Relaxed structures from a DFT study of an O vacancy near the interface of SiO2 on the polar faces of 4H-SiC

They can include metastable forms and reference structures, such as a clean host or a free molecule. Learned potentials proposed many of the starting structures, and made any amorphous part.

A periodic cell (C182H16O125Si240, charge +1, net moment 1 μB), relaxed in HSE06:
563
Lattice="10.6704 11.089 0 -11.524 11.089 0 -0.8096 0.6209 25.9901" pbc="T T T"
C 4.061 4.637 0.514
C 3.635 15.724 0.512
C -7.927 7.627 0.639
C 3.173 7.63 0.642
C 0.973 5.306 0.732
C -4.94 6.866 0.714
C 6.159 6.865 0.715
C -2.821 9.035 0.714
C 8.276 9.034 0.714
C -3.559 12.138 0.744
C 7.539 12.141 0.739
C -6.589 12.725 0.661
C 4.51 12.723 0.657
C 0.546 16.391 0.735
C 1.889 2.384 0.773
C -1.081 3.058 0.798
C -1.911 6.072 0.815
C 0.185 8.292 0.817
C -5.791 9.819 0.793
C 5.308 9.82 0.794
C -8.778 10.563 0.772
C 2.318 10.564 0.773
C -0.672 11.204 0.78
C 10.426 11.206 0.778
C 1.462 13.472 0.774
C -1.507 14.142 0.803
C -4.49 14.981 0.79
C 6.606 14.982 0.79
C -2.337 17.158 0.816
C -0.243 19.381 0.816
Si 2.755 5.854 1.184
Si -7.896 13.989 1.247
Si 3.202 13.988 1.245
Si 2.326 16.943 1.182
Si -6.221 8.089 1.344
Si 4.882 8.089 1.348
Si -4.063 10.33 1.285
Si 7.037 10.331 1.283
Si -5.785 16.22 1.305
Si 5.31 16.22 1.305
Si 0.61 3.583 1.396
Si -2.36 4.323 1.401
Si -0.224 6.587 1.448
Si -3.243 7.324 1.361
Si 1.896 8.822 1.358
Si -1.114 9.501 1.392
Si -7.063 11.045 1.374
Si 4.037 11.046 1.374
Si -10.063 11.753 1.394
Si 1.034 11.755 1.396
Si -4.926 13.267 1.364
Si 6.172 13.268 1.362
Si 0.183 14.671 1.4
Si -2.785 15.411 1.403
Si -0.651 17.676 1.448
Si -3.666 18.412 1.361
Si 1.469 19.91 1.356
Si -1.54 20.592 1.389
Si -1.891 12.457 1.512
Si 9.207 12.458 1.508
C 2.752 5.845 3.131
C 2.325 16.933 3.132
C -3.221 7.321 3.24
C -6.219 8.074 3.225
C 4.879 8.074 3.227
C 1.906 8.807 3.241
C -4.063 10.314 3.2
C 7.036 10.315 3.199
C -7.062 11.037 3.25
C 4.036 11.038 3.25
C -4.929 13.242 3.246
C 6.168 13.242 3.245
C -7.902 13.989 3.17
C 3.195 13.988 3.17
C -5.796 16.202 3.203
C 5.301 16.202 3.202
C -3.647 18.41 3.241
C 1.479 19.895 3.241
C 0.62 3.611 3.27
C -2.361 4.359 3.27
C -0.221 6.573 3.298
C -1.097 9.523 3.269
C -10.055 11.759 3.27
C 1.042 11.758 3.271
C -1.921 12.478 3.344
C 9.176 12.479 3.34
C 0.194 14.699 3.274
C -2.787 15.447 3.272
C -0.647 17.662 3.298
C -1.523 20.612 3.267
Si 2.342 4.127 3.827
Si 4.449 6.343 3.83
Si -4.506 8.573 3.841
Si 6.594 8.574 3.842
Si -6.214 14.478 3.849
Si 4.883 14.477 3.849
Si 1.916 15.216 3.828
Si 4.021 17.431 3.829
Si 0.211 1.897 3.927
Si -0.652 4.845 3.898
Si -3.66 5.596 3.859
Si 1.498 7.073 3.857
Si -1.516 7.805 3.895
Si -7.491 9.308 3.872
Si 3.608 9.309 3.872
Si 0.619 10.027 3.888
Si -2.372 10.752 3.907
Si 8.727 10.753 3.905
Si -5.353 11.519 3.868
Si 5.745 11.52 3.868
Si -8.339 12.269 3.863
Si 2.759 12.27 3.864
Si -0.216 12.986 3.93
Si -3.226 13.724 3.898
Si 7.872 13.724 3.896
Si -1.078 15.934 3.9
Si -4.086 16.685 3.86
Si 1.071 18.162 3.857
Si -1.941 18.895 3.895
Si 0.192 21.116 3.887
C 2.344 4.126 5.736
C -3.656 5.596 5.748
C 4.453 6.344 5.731
C 1.494 7.074 5.75
C -4.508 8.566 5.738
C 6.59 8.567 5.738
C -6.212 14.471 5.747
C 4.885 14.47 5.747
C 1.917 15.215 5.737
C -4.082 16.686 5.749
C 4.026 17.433 5.731
C 0.201 1.898 5.798
C -0.655 4.849 5.773
C -1.513 7.808 5.774
C -7.49 9.305 5.763
C 3.607 9.305 5.764
C 0.621 10.03 5.779
C -2.374 10.755 5.784
C 8.724 10.755 5.783
C -5.355 11.506 5.757
C 5.743 11.506 5.758
C -8.34 12.263 5.763
C 2.757 12.263 5.764
C -0.226 12.987 5.801
C -3.228 13.722 5.775
C 7.869 13.721 5.774
C -1.081 15.939 5.775
C 1.067 18.162 5.751
C -1.939 18.897 5.774
C 0.194 21.119 5.779
Si 0.64 3.629 6.381
Si -2.37 4.361 6.374
Si 2.763 5.844 6.383
Si -0.216 6.578 6.371
Si -3.234 7.328 6.363
Si -6.213 8.067 6.372
Si 4.885 8.068 6.372
Si 1.908 8.798 6.391
Si -1.087 9.532 6.401
Si -4.083 10.278 6.397
Si 7.015 10.278 6.398
Si -7.061 11.027 6.392
Si 4.037 11.027 6.393
Si -10.042 11.758 6.405
Si 1.055 11.758 6.406
Si -1.946 12.485 6.388
Si 9.152 12.484 6.387
Si -4.939 13.227 6.379
Si 6.158 13.227 6.379
Si -7.911 13.982 6.388
Si 3.186 13.982 6.39
Si 0.214 14.718 6.383
Si -2.796 15.451 6.375
Si -5.795 16.201 6.361
Si 5.301 16.2 6.362
Si 2.336 16.933 6.385
Si -0.642 17.668 6.373
Si -3.659 18.417 6.364
Si 1.481 19.887 6.392
Si -1.513 20.621 6.401
C -0.212 6.582 8.245
C -3.237 7.333 8.236
C -5.798 16.202 8.243
C 5.298 16.201 8.244
C -0.638 17.672 8.248
C -3.662 18.423 8.238
C 0.645 3.628 8.258
C -2.367 4.357 8.25
C 2.759 5.842 8.279
C -6.212 8.064 8.265
C 4.886 8.065 8.266
C -9.19 8.797 8.281
C 1.907 8.798 8.28
C -1.086 9.536 8.283
C -4.084 10.28 8.286
C 7.013 10.281 8.289
C -7.063 11.021 8.287
C 4.034 11.022 8.289
C -10.045 11.759 8.293
C 1.053 11.76 8.294
C -1.947 12.48 8.258
C 9.15 12.48 8.258
C -4.944 13.216 8.259
C 6.153 13.215 8.261
C -7.911 13.975 8.285
C 3.186 13.974 8.288
C 0.219 14.718 8.26
C -2.793 15.448 8.251
C 2.332 16.931 8.282
C -1.513 20.625 8.284
Si -1.057 3.105 8.847
Si -1.935 6.115 8.821
Si -1.483 14.195 8.847
Si -4.533 14.947 8.833
Si 6.564 14.946 8.834
Si -2.361 17.205 8.824
Si 1.053 5.345 8.907
Si -4.934 6.831 8.886
Si -7.909 7.566 8.916
Si 3.189 7.565 8.913
Si 0.198 8.3 8.898
Si -2.802 9.046 8.899
Si -5.79 9.784 8.92
Si 5.308 9.784 8.921
Si -8.765 10.523 8.915
Si 2.332 10.523 8.915
Si -11.761 11.266 8.908
Si -0.664 11.267 8.906
Si -3.651 12.007 8.913
Si 7.447 12.007 8.915
Si -6.642 12.741 8.938
Si 4.455 12.741 8.941
Si -9.614 13.49 8.923
Si 1.483 13.49 8.926
Si -7.49 15.697 8.915
Si 3.606 15.697 8.919
Si 0.626 16.436 8.912
Si -5.359 17.921 8.886
Si -0.228 19.39 8.902
Si -3.228 20.136 8.903
C -1.045 3.091 10.706
C -1.936 6.118 10.668
C -1.472 14.182 10.707
C -4.542 14.936 10.683
C 6.554 14.935 10.684
C -2.362 17.21 10.671
C 1.051 5.34 10.815
C -4.933 6.828 10.782
C -7.905 7.566 10.821
C 3.192 7.566 10.818
C 0.193 8.293 10.786
C -2.804 9.043 10.792
C -5.79 9.782 10.823
C 5.307 9.783 10.826
C -8.77 10.523 10.803
C 2.326 10.523 10.805
C -11.766 11.273 10.798
C -0.669 11.274 10.797
C -3.648 12.011 10.821
C 7.45 12.011 10.825
C -9.616 13.497 10.827
C 1.48 13.497 10.833
C -7.486 15.696 10.82
C 3.609 15.695 10.826
C 0.624 16.431 10.821
C -5.358 17.918 10.782
C -0.233 19.383 10.792
C -3.23 20.134 10.797
C -6.645 12.738 10.865
C 4.451 12.738 10.87
Si -2.366 4.352 11.087
Si -2.793 15.444 11.087
Si -5.328 5.09 11.386
Si 2.763 5.84 11.446
Si -0.259 6.557 11.388
Si -3.217 7.296 11.38
Si -9.201 8.798 11.418
Si 1.895 8.796 11.411
Si -1.086 9.54 11.384
Si -4.08 10.279 11.431
Si 7.018 10.28 11.437
Si -10.053 11.763 11.405
Si 1.043 11.763 11.407
Si -1.94 12.515 11.444
Si -4.92 13.252 11.445
Si 6.178 13.252 11.449
Si -5.754 16.181 11.383
Si -0.686 17.65 11.396
Si -3.642 18.388 11.384
Si -1.512 20.631 11.394
Si -1.511 1.424 11.451
Si 0.602 3.619 11.451
Si -6.198 8.058 11.459
Si 4.9 8.058 11.457
Si -7.076 10.997 11.477
Si 4.019 10.998 11.479
Si -7.924 13.988 11.495
Si 3.172 13.988 11.502
Si 0.175 14.71 11.454
Si 2.336 16.931 11.453
C -2.361 4.334 12.81
C -2.786 15.427 12.81
C -5.282 5.077 13.267
C -0.286 6.526 13.289
C -3.199 7.264 13.275
C -9.219 8.794 13.293
C 1.875 8.791 13.287
C -1.086 9.553 13.253
C -4.08 10.277 13.32
C 7.016 10.278 13.327
C -10.049 11.764 13.262
C 1.043 11.762 13.271
C -5.708 16.168 13.264
C -0.714 17.619 13.298
C -3.625 18.356 13.28
C -1.51 20.645 13.264
C -1.517 1.45 13.427
C 0.561 3.622 13.404
C 2.782 5.853 13.351
C -6.18 8.051 13.402
C 4.916 8.05 13.399
C -7.078 10.978 13.401
C 4.014 10.978 13.407
C -1.947 12.541 13.418
C -4.905 13.265 13.377
C 6.192 13.263 13.383
C 0.134 14.713 13.41
C 2.356 16.945 13.358
C -7.943 14.008 13.457
C 3.151 14.005 13.471
Si -0.906 4.787 13.836
Si -3.461 5.432 13.785
Si -1.504 7.807 13.827
Si -1.334 15.882 13.841
Si -3.888 16.524 13.785
Si -1.931 18.902 13.845
Si -2.743 2.878 13.868
Si -6.544 6.294 13.918
Si 4.551 6.292 13.912
Si 1.418 7.063 13.883
Si -4.436 8.523 13.947
Si -10.481 10.043 13.881
Si 0.609 10.034 13.87
Si -2.372 10.775 13.91
Si 8.726 10.773 13.926
Si -3.173 13.97 13.865
Si 0.992 18.159 13.894
Si 0.222 1.869 13.989
Si 2.243 4.19 14.03
Si 6.661 8.524 13.953
Si -7.541 9.214 14.03
Si 3.555 9.21 14.015
Si -5.356 11.518 13.959
Si 5.74 11.516 13.965
Si -8.365 12.234 13.957
Si 2.727 12.231 13.969
Si -0.215 12.963 13.979
Si -6.178 14.501 13.952
Si 4.92 14.5 13.959
Si 1.816 15.285 14.04
C -2.378 4.404 15.126
C -2.808 15.492 15.127
H 1.264 7.136 15.332
H 0.833 18.231 15.343
O -6.304 6.157 15.549
O 4.775 6.157 15.546
O -1.555 7.941 15.46
O -10.427 10.21 15.526
O 0.649 10.19 15.526
O -2.358 10.517 15.544
O -1.994 19.032 15.477
O 1.985 4.475 15.649
O -4.104 8.561 15.581
O 6.98 8.56 15.585
O 3.323 8.927 15.64
O 8.726 10.511 15.557
O -5.452 11.532 15.579
O 5.62 11.529 15.586
O -8.574 12.117 15.588
O 2.498 12.097 15.61
O -6.013 14.716 15.585
O 5.082 14.711 15.592
O 0.422 1.652 15.651
O -7.756 8.942 15.652
O -0.032 12.735 15.652
O 1.56 15.576 15.658
Si -2.607 9.005 16.09
Si -3.049 20.09 16.119
H -2.393 4.444 16.211
Si -9.997 11.629 16.213
Si 1.059 11.618 16.187
H -2.828 15.534 16.211
Si -6.346 15.998 16.509
Si 4.751 15.997 16.514
H -0.718 1.749 17.071
Si 2.392 5.109 17.085
O 2.432 6.731 17.093
Si 3.112 8.194 17.072
Si -8.002 8.251 17.11
Si -5.31 11.844 17.138
Si 5.771 11.842 17.145
H -1.154 12.839 17.086
Si 1.971 16.233 17.087
O 2.034 17.846 17.088
O -4.086 12.878 17.33
O 6.994 12.87 17.336
O -7.651 15.647 17.398
O 3.445 15.653 17.403
O -5.268 16.368 17.649
O -4.839 5.266 17.659
O -2.324 8.948 17.66
O -6.646 12.544 17.741
O 4.43 12.545 17.749
O -2.812 20.04 17.692
O -6.541 8.192 17.797
O 4.554 8.157 17.772
O -9.876 11.488 17.814
O 1.137 11.453 17.826
O -1.099 1.538 17.933
O -5.018 10.419 17.868
O 6.032 10.416 17.881
O -1.521 12.628 17.954
O -8.993 9.101 18.067
O 2.123 9.073 18.059
O 1.499 4.576 18.322
O 1.067 15.701 18.319
Si 8.168 13.238 18.382
Si -2.929 13.259 18.384
O -2.391 3.772 18.511
O -2.81 14.874 18.522
Si -5.516 9.089 18.645
Si 5.553 9.071 18.641
O -2.155 6.475 18.714
O -2.615 17.581 18.708
Si -2.699 7.983 18.881
Si -9.615 10.319 18.933
Si 1.579 10.318 18.879
Si -3.155 19.093 18.946
O -4.287 8.118 19.077
O 6.759 8.11 19.101
Si -6.982 13.3 19.137
Si 4.084 13.315 19.134
Si -5.241 5.029 19.249
O 2.519 13.693 19.249
Si -5.667 16.123 19.241
O -8.544 13.682 19.273
O -6.056 14.57 19.406
O 5.022 14.567 19.432
Si -2.418 5.06 19.487
Si -2.852 16.178 19.487
Si 1.876 3.698 19.645
Si 1.436 14.821 19.64
H -6.281 5.937 19.722
H -6.718 17.02 19.712
O -0.351 21.104 19.655
O -3.35 12.549 19.782
O 7.739 12.544 19.779
O 4.736 9.547 19.943
O -6.23 9.564 19.996
O -3.892 5.223 20.127
O -4.328 16.313 20.131
O 0.517 3.007 20.186
O -1.925 8.624 20.165
O 2.412 10.647 20.217
O -8.585 10.665 20.158
O 0.077 14.121 20.178
O 4.439 12.246 20.287
O -6.561 12.255 20.285
O -2.469 19.687 20.263
O -1.323 4.855 20.648
Si -7.042 10.772 20.673
Si 4.022 10.76 20.695
O -1.758 15.971 20.651
Si -1.424 20.78 20.817
O 2.435 4.645 20.867
Si -1.076 9.692 20.947
O 2.005 15.747 20.867
Si -0.522 3.597 21.29
O -1.839 11.019 21.328
O 9.254 10.981 21.306
Si 8.246 12.249 21.278
Si -2.882 12.314 21.293
Si -0.949 14.725 21.29
O -1.568 2.464 21.731
O -1.99 13.58 21.737
O 1.07 6.688 21.758
O 0.638 17.793 21.763
O -0.162 9.021 22.055
O -0.661 20.104 22.075
Si 1.668 5.227 22.173
O -6.576 10.686 22.223
O 4.525 10.661 22.22
O -4.178 12.032 22.215
O 6.914 12.016 22.194
Si 1.238 16.344 22.175
O 0.411 4.22 22.481
O -0.011 15.32 22.482
Si 0.239 7.607 22.786
Si -0.224 18.726 22.769
Si -5.484 11.532 23.08
Si 5.628 11.525 23.072
O -1.114 6.822 23.225
O -1.541 17.878 23.224
O 2.538 5.491 23.507
O 2.12 16.581 23.506
O 4.783 12.65 23.829
O -6.301 12.666 23.848
O -2.251 4.472 24.12
O 1.176 7.924 24.051
O -2.681 15.549 24.125
O 0.728 19.008 24.051
O -7.402 14.793 24.243
O 3.704 14.79 24.242
O -1.34 2.038 24.335
O -6.018 6 24.325
O -7.16 8.192 24.287
O 3.949 8.204 24.288
O -4.421 8.255 24.3
O 2.377 10.125 24.347
O -2.382 10.375 24.348
O -4.924 10.659 24.3
O 6.169 10.653 24.3
O -0.002 11.248 24.348
O -1.769 13.117 24.334
O -6.453 17.093 24.323
O -4.841 19.34 24.304
O -8.717 10.121 24.351
O -11.096 11.258 24.351
O -8.895 12.676 24.384
O 2.198 12.678 24.383
O -2.812 21.476 24.357
Si -1.502 5.887 24.495
Si -1.926 16.967 24.494
Si -7.842 16.266 24.622
Si 3.26 16.264 24.619
Si -5.78 7.52 24.84
Si 5.325 7.52 24.842
Si -8.655 8.568 24.782
Si 2.461 8.578 24.794
Si -7.446 13.299 24.771
Si 3.654 13.295 24.765
Si -3.782 9.678 24.857
Si 7.321 9.678 24.853
Si -9.598 11.327 24.923
Si 1.498 11.331 24.926
Si -1.465 11.631 24.914
Si 9.634 11.637 24.909
Si -2.297 3.13 25.067
Si -2.722 14.213 25.073
O -0.091 5.688 25.305
O -0.52 16.757 25.314
O -2.541 6.772 25.37
O -4.072 13.234 25.358
O 7.02 13.242 25.353
O -2.967 17.85 25.373
H 0.998 3.01 25.669
H -0.646 8.869 25.713
H -6.633 10.45 25.691
H 4.469 10.451 25.692
H 0.568 14.104 25.671
H -5.269 15.588 25.686
H 5.826 15.59 25.686
H -1.071 19.956 25.712
